Relaxed surfaces of IrSiAl (Aea2)

Miller indices refer to the conventional cell with roughly a = 8.3 Å, b = 8.3 Å, c = 10.4 Å. A slab's termination, or an adsorbate's site, needn't be the most stable one. Unless it was free, the lattice is the bulk crystal's, which may come from another functional.

A (011) slab (16 Al, 16 Ir and 16 Si atoms), relaxed in r2SCAN with the first 20 atoms held:
48
Lattice="6.6338 0 0 0 8.3003 0 0 0 26.261" pbc="T T F"
Al 3.969 7.831 10.885
Ir 2.458 1.535 11.132
Al 0.726 5.977 11.057
Ir 6.39 0 11.288
Ir 5.783 4.15 11.772
Ir 3.089 5.685 11.923
Si 4.845 1.876 12.007
Si 1.603 3.711 12.209
Si 1.847 7.861 12.516
Si 5.345 6.424 12.634
Al 2.775 1.827 13.627
Al 6.243 0.469 13.738
Al 6.547 4.619 14.119
Al 3.305 6.473 14.291
Ir 5.036 2.615 14.365
Ir 2.335 4.15 14.521
Ir 1.727 0 15.006
Si 0.789 2.274 15.241
Ir 5.667 6.765 15.156
Si 4.181 0.44 15.443
Al 4.339 1.773 7.258
Al 1.051 0.438 7.369
Al 1.425 4.594 7.632
Al 4.826 6.444 7.777
Ir 6.541 2.597 7.997
Ir 3.863 4.093 8.163
Ir 3.24 8.246 8.546
Si 2.27 2.247 8.698
Ir 0.552 6.688 8.704
Si 5.651 0.33 8.95
Si 5.955 4.613 9.243
Si 2.8 5.99 9.385
Al 0.205 2.312 10.395
Al 3.651 3.672 10.532
Si 4.421 4.576 15.739
Si 1.287 6.032 15.863
Al 5.341 2.317 16.855
Al 2.171 3.68 16.986
Al 2.495 7.932 17.346
Al 5.868 5.945 17.522
Ir 0.959 1.591 17.597
Ir 4.885 0 17.751
Ir 4.299 4.14 18.16
Ir 1.584 5.726 18.285
Si 3.336 1.875 18.458
Si 0.082 3.705 18.633
Si 0.388 7.84 18.724
Si 3.787 6.387 18.819

A (100) slab (32 Al, 32 Ir and 32 Si atoms), relaxed in r2SCAN:
96
Lattice="8.2711 0 0 0 10.3739 0 0 0 30.9206" pbc="T T F"
Ir 7.962 1.704 7.315
Si 2.062 1.831 7.317
Ir 7.765 8.053 7.385
Si 6.672 10.138 7.555
Al 5.784 2.693 7.833
Al 1.66 7.586 8.328
Al 8.106 3.806 8.739
Ir 1.612 10.264 8.845
Ir 5.679 5.004 8.853
Al 3.836 8.98 8.949
Si 7.726 6.35 8.981
Si 3.693 1.217 9.067
Al 3.46 3.799 9.134
Si 3.755 6.453 9.349
Si 7.886 1.272 9.54
Al 7.778 8.978 9.567
Ir 5.708 0.084 9.786
Ir 1.582 5.318 9.773
Si 6.005 3.826 10.848
Al 5.937 6.532 10.848
Al 1.839 1.325 10.89
Si 1.894 9.012 10.933
Ir 4.141 2.237 11.289
Ir 0.022 2.981 11.262
Ir 8.254 7.391 11.349
Ir 4.16 8.189 11.354
Si 2.295 3.899 11.652
Al 6.442 1.378 11.809
Al 2.326 6.542 11.772
Si 6.389 9.06 11.771
Ir 6.71 5.197 12.841
Ir 2.565 0.015 12.879
Al 4.555 3.912 13.109
Si 0.404 1.337 13.195
Si 4.543 6.532 13.195
Al 0.412 9.074 13.157
Si 4.515 1.355 13.571
Al 0.446 3.892 13.589
Si 0.409 6.515 13.587
Al 4.563 9.095 13.658
Ir 6.705 0.034 13.93
Ir 2.575 5.212 13.914
Al 2.307 1.356 15.008
Si 6.401 3.868 15.001
Al 6.456 6.545 14.989
Si 2.266 9.055 15.046
Ir 8.264 2.226 15.45
Ir 4.135 3 15.441
Ir 4.143 7.413 15.471
Ir 0 8.187 15.48
Al 5.95 1.358 15.931
Si 1.869 3.868 15.875
Al 1.829 6.543 15.912
Si 6.005 9.055 15.92
Ir 1.56 0.026 17.007
Ir 5.701 5.221 16.99
Si 3.727 1.328 17.334
Al 7.844 3.908 17.262
Si 7.892 6.542 17.349
Al 3.69 9.079 17.332
Si 7.863 1.345 17.726
Si 3.732 6.524 17.725
Al 3.724 3.887 17.764
Al 7.852 9.099 17.812
Ir 1.571 5.202 18.042
Ir 5.697 0.01 18.079
Al 1.809 1.355 19.148
Si 6.018 3.873 19.149
Al 5.964 6.565 19.111
Si 1.841 9.086 19.268
Ir 4.153 2.204 19.572
Ir 8.247 3.002 19.566
Ir 8.265 7.424 19.632
Ir 4.113 8.168 19.658
Si 2.242 3.825 19.988
Al 2.296 6.512 20.031
Al 6.469 1.345 20.072
Si 6.402 9.013 20.073
Ir 2.553 0.131 21.148
Ir 6.699 5.271 21.135
Al 4.629 3.791 21.354
Si 4.52 6.459 21.381
Si 0.381 1.266 21.571
Al 0.676 8.986 21.787
Si 4.681 1.163 21.94
Si 0.442 6.404 21.853
Al 0.299 3.793 21.972
Ir 2.523 5.077 22.075
Ir 6.728 10.191 22.068
Al 4.301 8.993 22.182
Al 2.475 2.399 22.593
Al 6.623 7.88 23.087
Si 5.735 4.951 23.365
Ir 4.641 2.866 23.536
Ir 4.445 6.891 23.606
Si 2.073 7.017 23.603

A (101) slab (32 Al, 32 Ir and 32 Si atoms), relaxed in r2SCAN with the first 40 atoms held:
96
Lattice="8.2711 0 0 0 13.2858 0 0 0 26.3205" pbc="T T F"
Si 0.401 3.916 10.857
Si 7.87 10.559 10.857
Si 2.264 0.692 11.087
Ir 6.709 2.423 11.105
Si 6.007 7.335 11.087
Ir 1.562 9.066 11.105
Ir 0 6.381 11.287
Ir 0 13.024 11.287
Ir 4.136 5.775 11.772
Ir 4.136 12.418 11.772
Ir 2.574 3.098 11.949
Al 6.447 4.806 11.947
Ir 5.697 9.741 11.949
Al 1.824 11.449 11.947
Al 4.56 1.584 12.15
Al 3.711 8.227 12.15
Al 0.424 1.895 12.537
Al 7.847 8.537 12.537
Al 1.824 5.392 12.679
Al 6.447 12.035 12.679
Si 6.399 2.736 13.641
Si 1.872 9.378 13.641
Si 7.87 6.26 13.787
Si 0.401 12.903 13.787
Si 3.735 6.509 14.097
Si 4.536 13.151 14.097
Si 1.872 3.285 14.328
Ir 5.697 5.015 14.346
Si 6.399 9.928 14.328
Ir 2.574 11.658 14.346
Ir 4.136 2.331 14.527
Ir 4.136 8.974 14.527
Ir 0 1.725 15.013
Ir 0 8.368 15.013
Al 2.311 0.756 15.187
Ir 1.562 5.69 15.189
Al 5.96 7.399 15.187
Ir 6.709 12.333 15.189
Al 7.847 4.177 15.39
Al 0.424 10.82 15.39
Si 1.888 4.257 7.433
Si 6.383 10.9 7.433
Si 7.825 1.073 7.533
Si 0.446 7.716 7.533
Si 3.713 1.384 7.624
Si 4.558 8.027 7.624
Si 6.387 4.767 7.919
Si 1.884 11.41 7.919
Ir 2.536 6.517 7.964
Ir 5.735 13.16 7.964
Ir 4.118 3.814 8.145
Ir 4.153 10.457 8.145
Ir 0.01 3.198 8.538
Ir 8.261 9.841 8.538
Ir 1.593 0.496 8.71
Al 5.937 2.274 8.666
Ir 6.678 7.139 8.71
Al 2.334 8.917 8.666
Al 0.356 5.622 8.911
Al 7.915 12.265 8.911
Al 4.547 5.984 9.288
Al 3.724 12.627 9.288
Al 2.304 2.755 9.475
Al 5.967 9.398 9.475
Si 6.011 0.165 10.392
Si 2.26 6.807 10.392
Si 4.54 3.676 10.548
Si 3.732 10.319 10.548
Al 3.698 4.491 15.779
Al 4.573 11.134 15.779
Al 5.962 1.319 15.91
Al 2.309 7.962 15.91
Si 6.024 5.35 16.869
Si 2.247 11.992 16.869
Si 3.702 2.164 17.071
Si 4.569 8.807 17.071
Si 7.93 2.473 17.377
Si 0.342 9.116 17.377
Ir 1.599 0.973 17.538
Ir 6.672 7.616 17.538
Si 2.295 5.844 17.639
Si 5.976 12.487 17.639
Ir 8.267 4.915 17.746
Ir 0.004 11.558 17.746
Ir 4.157 4.3 18.167
Ir 4.114 10.943 18.167
Ir 5.693 1.613 18.316
Ir 2.578 8.256 18.316
Al 1.834 3.337 18.429
Al 6.438 9.98 18.429
Al 3.653 0.081 18.685
Al 4.618 6.724 18.685
Al 7.846 0.433 18.908
Al 0.425 7.076 18.908
Al 6.454 3.903 19.058
Al 1.817 10.545 19.058

A (112) slab (48 Al, 48 Ir and 48 Si atoms), relaxed in r2SCAN with the first 48 atoms held:
144
Lattice="11.7178 0 0 -0.0413 15.65 0 0 0 25.0098" pbc="T T F"
Ir 5.853 12.908 11.044
Al 10.124 3.318 11.226
Ir -0.021 9.804 11.246
Ir 5.838 9.804 11.246
Al 4.518 15.066 11.171
Si 7.145 15.117 11.235
Si 7.491 3.316 11.269
Si 1.026 7.502 11.421
Al 4.883 7.5 11.4
Ir 6.588 5.62 11.519
Ir 10.968 5.654 11.549
Si 7.748 11.349 11.453
Al 3.893 11.405 11.459
Al 4.864 3.768 11.625
Si 1.852 15.542 11.611
Al 9.713 15.563 11.61
Si 1.01 3.78 11.68
Ir 0 1.464 11.828
Ir 5.859 1.464 11.828
Si 7.45 7.927 11.797
Al 10.077 7.996 11.839
Si 1.266 11.813 11.864
Al 10.351 11.855 11.857
Ir 11.661 14.016 12.024
Ir 2.934 7.277 12.985
Al 1.599 9.435 13.113
Ir 2.919 4.173 13.188
Ir 8.778 4.173 13.188
Si 4.226 9.485 13.177
Si 4.531 13.334 13.211
Al 7.164 13.336 13.168
Al 1.964 1.868 13.342
Si 9.824 1.87 13.363
Si 4.828 5.717 13.395
Al 0.974 5.773 13.401
Ir 8.048 0.023 13.491
Ir 3.628 15.638 13.461
Al 6.793 9.931 13.552
Si 10.651 9.91 13.553
Al 1.904 13.786 13.567
Si 9.767 13.799 13.622
Si 4.531 2.295 13.739
Al 7.158 2.364 13.781
Al 7.432 6.224 13.799
Si 10.065 6.182 13.806
Ir 2.898 11.483 13.77
Ir 8.757 11.483 13.77
Ir 8.742 8.384 13.966
Ir 11.694 8.604 7.347
Al 10.211 10.727 7.254
Al 9.684 7.118 7.445
Al 4.355 14.599 7.383
Si 6.746 3.109 7.55
Al 10.709 3.205 7.486
Ir 5.889 5.391 7.529
Ir -0.012 5.519 7.511
Si 1.858 7.048 7.515
Si 1.033 10.742 7.514
Si 1.264 14.719 7.582
Al 10.529 15.071 7.597
Al 3.874 11.131 7.722
Si 7.671 11.159 7.723
Ir 0.607 1.342 7.769
Ir 5.271 1.263 7.834
Si 1.554 3.643 7.835
Al 4.387 7.479 7.78
Al 4.1 3.587 7.862
Si 7.064 7.478 7.915
Si 6.793 14.989 7.851
Ir 5.813 12.7 7.992
Ir 11.677 12.811 8.02
Ir 5.825 9.595 8.144
Ir 8.798 2.945 9.109
Si 10.088 5.167 9.226
Al 7.501 5.067 9.263
Al 1.366 8.935 9.32
Si 10.368 8.98 9.307
Ir 2.906 15.432 9.274
Ir 8.741 15.421 9.291
Si 3.943 13.121 9.449
Al 7.797 13.122 9.404
Si 10.658 1.363 9.463
Al 6.914 1.414 9.56
Si 4.808 5.534 9.641
Al 7.761 9.39 9.637
Ir 2.196 11.284 9.636
Ir 9.475 11.274 9.644
Al 0.985 5.543 9.689
Si 3.971 9.36 9.681
Si 10.358 13.58 9.841
Si 4.228 1.823 9.895
Al 1.591 1.888 9.893
Ir 2.939 7.099 9.929
Ir 8.762 7.127 9.91
Al 1.288 13.612 9.923
Ir 2.926 4.013 10.114
Ir 0.01 1.641 14.889
Al 10.392 3.79 15.058
Si 1.603 7.704 15.145
Al 4.24 7.704 15.119
Ir 5.842 14.174 15.088
Ir 11.676 14.194 15.095
Si 1.299 3.779 15.175
Al 9.785 0.127 15.325
Ir 0.693 10.005 15.331
Al 10.709 11.914 15.319
Si 1.87 0.098 15.355
Ir 5.126 10.03 15.414
Si 6.906 11.935 15.367
Al 3.927 4.275 15.457
Si 7.682 4.264 15.533
Al 10.723 8.191 15.522
Si 6.861 8.144 15.631
Ir 5.821 5.868 15.736
Ir 11.701 5.862 15.737
Si 1.538 12.286 15.693
Al 4.245 12.394 15.686
Al 4.547 0.526 15.762
Si 7.159 0.52 15.773
Ir 5.822 2.692 15.914
Ir 8.785 11.69 16.852
Ir 2.855 8.491 16.996
Ir 8.793 8.58 17.02
Si 10.34 2.091 17.116
Al 1.165 1.966 17.218
Ir 2.312 4.298 17.223
Ir 9.385 4.364 17.204
Al 7.317 13.791 17.211
Si 10 13.8 17.155
Si 3.92 6.255 17.269
Al 6.842 10.149 17.282
Si 10.629 10.15 17.271
Si 3.803 2.437 17.385
Al 7.635 6.279 17.36
Si 10.067 6.617 17.375
Ir 2.901 0.164 17.5
Ir 8.767 0.235 17.482
Al 7.728 2.55 17.548
Si 3.876 10.557 17.478
Si 4.695 14.212 17.517
Al 0.841 14.257 17.523
Al 1.438 6.655 17.646
Ir 2.826 12.695 17.655
Al 1.357 10.549 17.777
